Relaxed structures: Pm-3m KMgF3(100) on I4/mcm AgAuF4(100)

4 cells of KMgF3(100) on 1 of AgAuF4(100), with [011] along [010]; the film is strained by +0.7% and −3.3% in the plane and +1.0% along its normal. The learned potential PET-MAD placed the film on the substrate, for up to three pairs of terminations. DFT then relaxed up to 6 Å on each side of the interface, with the rest of the substrate held and the rest of the film rigid, and the same atoms of each slab alone.

The interface (16 Ag, 16 Au, 124 F, 20 K and 20 Mg atoms), relaxed in r2SCAN+rVV10:
196
Lattice="5.6233 0 0 0 10.8029 0 0 0 56" pbc="T T F"
F 4.431 1.355 7.132
F 1.191 4.026 7.135
F 1.2 6.756 7.131
F 4.446 9.42 7.135
Au 0.156 5.396 8.025
Au 5.474 10.796 8.024
Ag 2.811 2.695 8.105
Ag 2.811 8.097 8.114
F 0.91 1.361 8.932
F 4.703 4.039 8.934
F 4.717 6.763 8.933
F 0.927 9.444 8.938
F 3.752 1.381 9.986
F 1.873 4.013 9.987
F 1.869 6.78 9.988
F 3.756 9.418 9.991
Ag 5.623 2.698 10.898
Ag 0.002 8.1 10.896
Au 2.776 0 10.954
Au 2.847 5.399 10.953
F 1.805 1.383 11.921
F 3.823 4.02 11.922
F 3.82 6.782 11.92
F 1.8 9.424 11.924
F 4.64 1.384 12.823
F 0.983 4.018 12.823
F 0.983 6.785 12.823
F 4.64 9.419 12.823
Au 0 0 13.806
Ag 2.812 2.701 13.806
Au 0 5.401 13.806
Ag 2.812 8.102 13.806
F 0.983 1.384 14.789
F 4.64 4.018 14.789
F 4.64 6.785 14.789
F 0.983 9.419 14.789
F 3.795 1.384 15.634
F 1.828 4.018 15.634
F 1.828 6.785 15.634
F 3.795 9.419 15.634
Au 2.812 0 16.617
Ag 0 2.701 16.617
Au 2.812 5.401 16.617
Ag 0 8.102 16.617
F 1.828 1.384 17.601
F 3.795 4.018 17.601
F 3.795 6.785 17.601
F 1.828 9.419 17.601
F 4.64 1.384 18.446
F 0.983 4.018 18.446
F 0.983 6.785 18.446
F 4.64 9.419 18.446
Au 0 0 19.429
Ag 2.812 2.701 19.429
Au 0 5.401 19.429
Ag 2.812 8.102 19.429
F 0.983 1.384 20.412
F 4.64 4.018 20.412
F 4.64 6.785 20.412
F 0.983 9.419 20.412
F 3.795 1.384 21.258
F 1.828 4.018 21.258
F 1.828 6.785 21.258
F 3.795 9.419 21.258
Au 2.812 0 22.241
Ag 0 2.701 22.241
Au 2.812 5.401 22.241
Ag 0 8.102 22.241
F 1.828 1.384 23.224
F 3.795 4.018 23.224
F 3.795 6.785 23.224
F 1.828 9.419 23.224
F 4.633 1.377 24.116
F 0.987 4.024 24.117
F 0.987 6.778 24.116
F 4.633 9.425 24.116
Au 5.614 0 25.085
Ag 2.81 2.7 25.111
Au 0.006 5.402 25.086
Ag 2.81 8.102 25.111
F 0.966 1.383 26.053
F 4.653 4.019 26.053
F 4.652 6.784 26.053
F 0.965 9.419 26.052
F 3.826 1.381 27.031
F 1.791 4.019 27.03
F 1.792 6.783 27.031
F 3.826 9.42 27.031
Au 2.763 -0.001 27.909
Au 2.852 5.401 27.909
Ag 5.62 2.701 28.039
Ag 5.62 8.101 28.039
F 1.671 1.361 28.759
F 3.943 4.038 28.76
F 3.944 6.762 28.76
F 1.671 9.441 28.759
F 5.617 2.699 30.631
F 5.618 8.101 30.631
F 2.606 5.4 30.728
K 5.523 5.4 30.718
K 0.088 10.802 30.718
F 3.005 10.802 30.728
K 2.806 2.699 30.769
K 2.806 8.101 30.768
F 1.413 1.345 32.672
F 4.235 1.357 32.739
Mg 5.617 2.699 32.677
F 1.377 4.042 32.739
F 4.198 4.053 32.672
Mg 2.769 5.4 32.688
F 4.198 6.747 32.672
F 1.376 6.758 32.738
Mg 5.617 8.101 32.676
F 4.235 9.444 32.739
F 1.413 9.455 32.672
Mg 2.842 10.802 32.688
K 2.805 2.699 34.702
F 5.617 2.699 34.697
F 2.812 5.4 34.697
K 5.606 5.4 34.7
K 2.805 8.101 34.702
F 5.617 8.101 34.697
K 0.005 10.802 34.7
F 2.799 10.802 34.697
F 1.4 1.349 36.698
F 4.211 1.349 36.698
Mg 5.617 2.699 36.698
F 1.4 4.05 36.698
F 4.211 4.05 36.698
Mg 2.805 5.4 36.698
F 1.4 6.75 36.698
F 4.211 6.75 36.698
Mg 5.617 8.101 36.698
F 1.4 9.451 36.698
F 4.211 9.451 36.698
Mg 2.805 10.802 36.698
K 2.805 2.699 38.693
F 5.617 2.699 38.693
F 2.805 5.4 38.693
K 5.617 5.4 38.693
K 2.805 8.101 38.693
F 5.617 8.101 38.693
F 2.805 10.802 38.693
K 5.617 10.802 38.693
F 1.4 1.349 40.688
F 4.211 1.349 40.688
Mg 5.617 2.699 40.688
F 1.4 4.05 40.688
F 4.211 4.05 40.688
Mg 2.805 5.4 40.688
F 1.4 6.75 40.688
F 4.211 6.75 40.688
Mg 5.617 8.101 40.688
F 1.4 9.451 40.688
F 4.211 9.451 40.688
Mg 2.805 10.802 40.688
K 2.805 2.699 42.683
F 5.617 2.699 42.683
F 2.805 5.4 42.683
K 5.617 5.4 42.683
K 2.805 8.101 42.683
F 5.617 8.101 42.683
F 2.805 10.802 42.683
K 5.617 10.802 42.683
Mg 2.808 -0.001 44.677
F 1.399 1.347 44.686
F 4.211 1.35 44.684
Mg 5.62 2.7 44.677
F 4.21 4.048 44.686
F 1.399 4.051 44.684
Mg 2.808 5.401 44.677
F 1.399 6.749 44.686
F 4.211 6.752 44.684
Mg 5.62 8.101 44.677
F 4.21 9.449 44.686
F 1.399 9.452 44.684
F 2.805 0 46.672
K 5.616 0 46.724
K 2.804 2.7 46.724
F 5.617 2.701 46.672
F 2.805 5.401 46.672
K 5.616 5.401 46.724
K 2.804 8.102 46.724
F 5.617 8.102 46.672
Mg 2.804 0 48.622
Mg 5.616 2.7 48.622
Mg 2.804 5.401 48.622
Mg 5.616 8.102 48.622
F 1.396 1.348 48.737
F 4.209 1.351 48.736
F 4.208 4.049 48.737
F 1.397 4.052 48.736
F 1.396 6.749 48.737
F 4.209 6.753 48.736
F 4.208 9.45 48.737
F 1.397 9.453 48.736

The strained slab of Pm-3m KMgF3(100) alone (60 F, 20 K and 20 Mg atoms), relaxed in r2SCAN+rVV10:
100
Lattice="5.6233 0 0 0 10.8029 0 0 0 32" pbc="T T F"
K 2.803 2.697 7.039
F 5.614 2.696 6.98
F 2.802 5.397 6.98
K 5.615 5.397 7.039
K 2.803 8.098 7.039
F 5.614 8.098 6.98
F 2.802 10.798 6.98
K 5.615 10.799 7.039
F 1.397 1.345 8.988
F 4.209 1.345 8.988
Mg 5.614 2.696 8.967
F 1.397 4.046 8.988
F 4.208 4.046 8.988
Mg 2.803 5.397 8.967
F 1.397 6.747 8.988
F 4.209 6.747 8.988
Mg 5.614 8.097 8.967
F 1.397 9.448 8.988
F 4.208 9.447 8.988
Mg 2.803 10.798 8.967
K 2.803 2.696 10.988
F 5.614 2.696 10.98
F 2.803 5.396 10.98
K 5.615 5.396 10.988
K 2.803 8.097 10.988
F 5.614 8.097 10.98
F 2.803 10.798 10.98
K 5.615 10.798 10.988
F 1.397 1.345 12.982
F 4.209 1.345 12.982
Mg 5.615 2.695 12.982
F 1.397 4.046 12.982
F 4.209 4.046 12.982
Mg 2.803 5.396 12.982
F 1.397 6.746 12.982
F 4.209 6.746 12.982
Mg 5.615 8.097 12.982
F 1.397 9.447 12.982
F 4.209 9.447 12.982
Mg 2.803 10.797 12.982
K 2.803 2.695 14.977
F 5.615 2.695 14.977
F 2.803 5.396 14.977
K 5.615 5.396 14.977
K 2.803 8.097 14.977
F 5.615 8.097 14.977
F 2.803 10.797 14.977
K 5.615 10.797 14.977
F 1.397 1.345 16.972
F 4.209 1.345 16.972
Mg 5.615 2.695 16.972
F 1.397 4.046 16.972
F 4.209 4.046 16.972
Mg 2.803 5.396 16.972
F 1.397 6.746 16.972
F 4.209 6.746 16.972
Mg 5.615 8.097 16.972
F 1.397 9.447 16.972
F 4.209 9.447 16.972
Mg 2.803 10.797 16.972
K 2.803 2.695 18.967
F 5.615 2.695 18.967
F 2.803 5.396 18.967
K 5.615 5.396 18.967
K 2.803 8.097 18.967
F 5.615 8.097 18.967
F 2.803 10.797 18.967
K 5.615 10.797 18.967
F 1.396 1.343 20.97
F 4.209 1.346 20.968
Mg 5.617 2.696 20.961
F 1.397 4.047 20.968
F 4.208 4.044 20.97
Mg 2.806 5.397 20.961
F 1.396 6.745 20.97
F 4.209 6.747 20.968
Mg 5.617 8.098 20.961
F 1.397 9.448 20.968
F 4.208 9.445 20.97
Mg 2.806 10.798 20.961
K 2.802 2.696 23.008
F 5.614 2.697 22.956
F 2.803 5.397 22.956
K 5.614 5.397 23.008
K 2.802 8.098 23.008
F 5.614 8.098 22.956
F 2.803 10.799 22.956
K 5.614 10.798 23.008
Mg 5.614 2.696 24.906
Mg 2.802 5.397 24.906
Mg 5.614 8.098 24.906
Mg 2.802 10.799 24.906
F 1.394 1.344 25.021
F 4.207 1.347 25.02
F 1.395 4.048 25.02
F 4.205 4.045 25.021
F 1.394 6.745 25.021
F 4.207 6.748 25.02
F 1.395 9.449 25.02
F 4.205 9.446 25.021

The interface (16 Ag, 16 Au, 124 F, 20 K and 20 Mg atoms), relaxed in r2SCAN+rVV10:
196
Lattice="5.6233 0 0 0 10.8029 0 0 0 56" pbc="T T F"
F 4.431 1.355 7.244
F 1.191 4.026 7.247
F 1.2 6.756 7.243
F 4.446 9.42 7.247
Au 0.156 5.396 8.137
Au 5.474 10.796 8.136
Ag 2.811 2.695 8.217
Ag 2.811 8.097 8.226
F 0.91 1.361 9.044
F 4.703 4.039 9.046
F 4.717 6.763 9.045
F 0.927 9.444 9.05
F 3.752 1.381 10.098
F 1.873 4.013 10.099
F 1.869 6.78 10.1
F 3.756 9.418 10.103
Ag 5.623 2.698 11.01
Ag 0.002 8.1 11.008
Au 2.776 0 11.066
Au 2.847 5.399 11.065
F 1.805 1.383 12.033
F 3.823 4.02 12.034
F 3.82 6.782 12.032
F 1.8 9.424 12.036
F 4.64 1.384 12.935
F 0.983 4.018 12.935
F 0.983 6.785 12.935
F 4.64 9.419 12.935
Au 0 0 13.918
Ag 2.812 2.701 13.918
Au 0 5.401 13.918
Ag 2.812 8.102 13.918
F 0.983 1.384 14.901
F 4.64 4.018 14.901
F 4.64 6.785 14.901
F 0.983 9.419 14.901
F 3.795 1.384 15.746
F 1.828 4.018 15.746
F 1.828 6.785 15.746
F 3.795 9.419 15.746
Au 2.812 0 16.73
Ag 0 2.701 16.73
Au 2.812 5.401 16.73
Ag 0 8.102 16.73
F 1.828 1.384 17.713
F 3.795 4.018 17.713
F 3.795 6.785 17.713
F 1.828 9.419 17.713
F 4.64 1.384 18.558
F 0.983 4.018 18.558
F 0.983 6.785 18.558
F 4.64 9.419 18.558
Au 0 0 19.541
Ag 2.812 2.701 19.541
Au 0 5.401 19.541
Ag 2.812 8.102 19.541
F 0.983 1.384 20.524
F 4.64 4.018 20.524
F 4.64 6.785 20.524
F 0.983 9.419 20.524
F 3.795 1.384 21.37
F 1.828 4.018 21.37
F 1.828 6.785 21.37
F 3.795 9.419 21.37
Au 2.812 0 22.353
Ag 0 2.701 22.353
Au 2.812 5.401 22.353
Ag 0 8.102 22.353
F 1.828 1.384 23.336
F 3.795 4.018 23.336
F 3.795 6.785 23.336
F 1.828 9.419 23.336
F 4.688 1.349 24.216
F 1.09 4.001 24.202
F 0.937 6.751 24.221
F 4.54 9.402 24.209
Ag 2.88 2.633 25.217
Au 0.011 5.307 25.156
Ag 2.748 8.034 25.217
Au 5.618 10.715 25.157
F 1.104 1.255 26.049
F 4.533 6.66 26.044
F 4.78 3.819 26.071
F 0.843 9.219 26.068
F 2.241 3.973 27.113
F 3.386 9.382 27.109
F 4.427 1.022 27.38
F 1.208 6.427 27.382
Au 2.769 0.211 27.955
Au 2.862 5.606 27.954
Ag 0.105 2.797 28.22
Ag 5.527 8.206 28.205
F 4.646 4.949 28.493
F 0.986 10.361 28.499
F 2.34 1.969 28.659
F 3.307 7.36 28.661
F 1.322 3.63 30.335
F 4.336 9.03 30.328
F 4.259 0.93 30.433
F 1.4 6.329 30.441
Mg 2.797 2.282 30.619
F 4.202 3.601 30.641
Mg 5.572 5.003 30.597
Mg 2.861 7.683 30.618
F 1.459 9.004 30.64
Mg 0.086 10.405 30.592
F 1.428 0.937 30.837
F 4.232 6.34 30.835
F 2.83 2.325 32.602
K 5.611 2.276 32.582
F 0.107 4.939 32.586
K 2.817 4.988 32.586
K 0.05 7.678 32.581
F 2.831 7.727 32.602
F 5.55 10.34 32.584
K 2.842 10.389 32.586
F 1.418 0.924 34.571
F 4.23 0.928 34.596
Mg 2.826 2.28 34.601
F 1.424 3.623 34.624
F 4.236 3.632 34.597
Mg 0.026 4.974 34.595
F 1.43 6.33 34.595
F 4.242 6.325 34.572
Mg 2.834 7.682 34.601
F 1.424 9.033 34.596
F 4.236 9.025 34.623
Mg 0.011 10.376 34.594
K 0.019 2.273 36.602
F 2.831 2.273 36.602
F 0.019 4.974 36.602
K 2.831 4.974 36.602
K 0.019 7.674 36.602
F 2.831 7.674 36.602
F 0.019 10.375 36.602
K 2.831 10.375 36.602
F 1.425 0.923 38.597
F 4.237 0.923 38.597
Mg 2.831 2.273 38.597
F 1.425 3.623 38.597
F 4.237 3.623 38.597
Mg 0.019 4.974 38.597
F 1.425 6.324 38.597
F 4.237 6.324 38.597
Mg 2.831 7.674 38.597
F 1.425 9.025 38.597
F 4.237 9.025 38.597
Mg 0.019 10.375 38.597
K 0.019 2.273 40.592
F 2.831 2.273 40.592
F 0.019 4.974 40.592
K 2.831 4.974 40.592
K 0.019 7.674 40.592
F 2.831 7.674 40.592
F 0.019 10.375 40.592
K 2.831 10.375 40.592
F 1.425 0.923 42.587
F 4.237 0.923 42.587
Mg 2.831 2.273 42.587
F 1.425 3.623 42.587
F 4.237 3.623 42.587
Mg 0.019 4.974 42.587
F 1.425 6.324 42.587
F 4.237 6.324 42.587
Mg 2.831 7.674 42.587
F 1.425 9.025 42.587
F 4.237 9.025 42.587
Mg 0.019 10.375 42.587
K 0.016 2.272 44.58
F 2.83 2.274 44.587
F 0.018 4.975 44.587
K 2.828 4.973 44.58
K 0.016 7.673 44.58
F 2.83 7.675 44.587
F 0.018 10.376 44.587
K 2.828 10.374 44.58
F 1.424 0.922 46.58
F 4.236 0.924 46.58
Mg 2.829 2.274 46.594
F 1.424 3.625 46.58
F 4.236 3.623 46.58
Mg 0.018 4.975 46.594
F 1.424 6.324 46.58
F 4.236 6.325 46.58
Mg 2.829 7.675 46.594
F 1.424 9.026 46.58
F 4.236 9.025 46.58
Mg 0.018 10.376 46.594
K 0.019 2.276 48.53
K 2.831 4.977 48.53
K 0.019 7.677 48.53
K 2.831 10.378 48.53
F 2.829 2.275 48.589
F 0.017 4.976 48.589
F 2.829 7.676 48.589
F 0.017 10.377 48.589

The strained slab of Pm-3m KMgF3(100) alone (60 F, 20 K and 20 Mg atoms), relaxed in r2SCAN+rVV10:
100
Lattice="5.6233 0 0 0 10.8029 0 0 0 32" pbc="T T F"
F 1.434 0.878 6.977
F 4.245 0.876 6.979
F 1.434 3.577 6.975
F 4.245 3.578 6.979
F 1.434 6.279 6.98
F 4.245 6.277 6.977
F 1.435 8.978 6.977
F 4.246 8.979 6.98
Mg 2.84 2.228 7.096
Mg 0.03 4.928 7.096
Mg 2.841 7.628 7.095
Mg 0.03 10.329 7.095
K 0.026 2.227 8.99
F 2.838 2.226 9.047
F 0.028 4.927 9.047
K 2.844 4.928 8.993
K 0.033 7.628 8.99
F 2.839 7.628 9.046
F 0.029 10.328 9.046
K 2.847 10.329 8.985
F 1.435 0.874 11.036
F 4.246 0.874 11.033
Mg 2.84 2.225 11.044
F 1.432 3.573 11.035
F 4.244 3.576 11.035
Mg 0.029 4.925 11.044
F 1.435 6.276 11.035
F 4.246 6.276 11.034
Mg 2.841 7.627 11.044
F 1.435 8.976 11.034
F 4.247 8.977 11.035
Mg 0.03 10.327 11.044
K 0.028 2.225 13.037
F 2.84 2.225 13.037
F 0.028 4.926 13.037
K 2.84 4.926 13.037
K 0.028 7.626 13.037
F 2.84 7.626 13.037
F 0.028 10.327 13.037
K 2.84 10.327 13.037
F 1.434 0.875 15.032
F 4.246 0.875 15.032
Mg 2.84 2.225 15.032
F 1.434 3.575 15.032
F 4.246 3.575 15.032
Mg 0.028 4.926 15.032
F 1.434 6.276 15.032
F 4.246 6.276 15.032
Mg 2.84 7.626 15.032
F 1.434 8.977 15.032
F 4.246 8.977 15.032
Mg 0.028 10.327 15.032
K 0.028 2.225 17.027
F 2.84 2.225 17.027
F 0.028 4.926 17.027
K 2.84 4.926 17.027
K 0.028 7.626 17.027
F 2.84 7.626 17.027
F 0.028 10.327 17.027
K 2.84 10.327 17.027
F 1.434 0.875 19.022
F 4.246 0.875 19.022
Mg 2.84 2.225 19.022
F 1.434 3.575 19.022
F 4.246 3.575 19.022
Mg 0.028 4.926 19.022
F 1.434 6.276 19.022
F 4.246 6.276 19.022
Mg 2.84 7.626 19.022
F 1.434 8.977 19.022
F 4.246 8.977 19.022
Mg 0.028 10.327 19.022
K 0.025 2.224 21.015
F 2.839 2.226 21.022
F 0.027 4.927 21.022
K 2.837 4.924 21.015
K 0.025 7.625 21.015
F 2.839 7.627 21.022
F 0.027 10.328 21.022
K 2.837 10.326 21.015
F 1.434 0.874 23.015
F 4.245 0.876 23.016
Mg 2.838 2.226 23.03
F 1.434 3.577 23.016
F 4.245 3.575 23.015
Mg 0.027 4.926 23.03
F 1.434 6.276 23.015
F 4.245 6.277 23.016
Mg 2.838 7.627 23.03
F 1.434 8.978 23.016
F 4.245 8.977 23.015
Mg 0.027 10.328 23.03
K 0.029 2.228 24.965
F 2.838 2.227 25.025
F 0.026 4.928 25.025
K 2.84 4.928 24.965
K 0.029 7.629 24.965
F 2.838 7.628 25.025
F 0.026 10.329 25.025
K 2.84 10.33 24.965
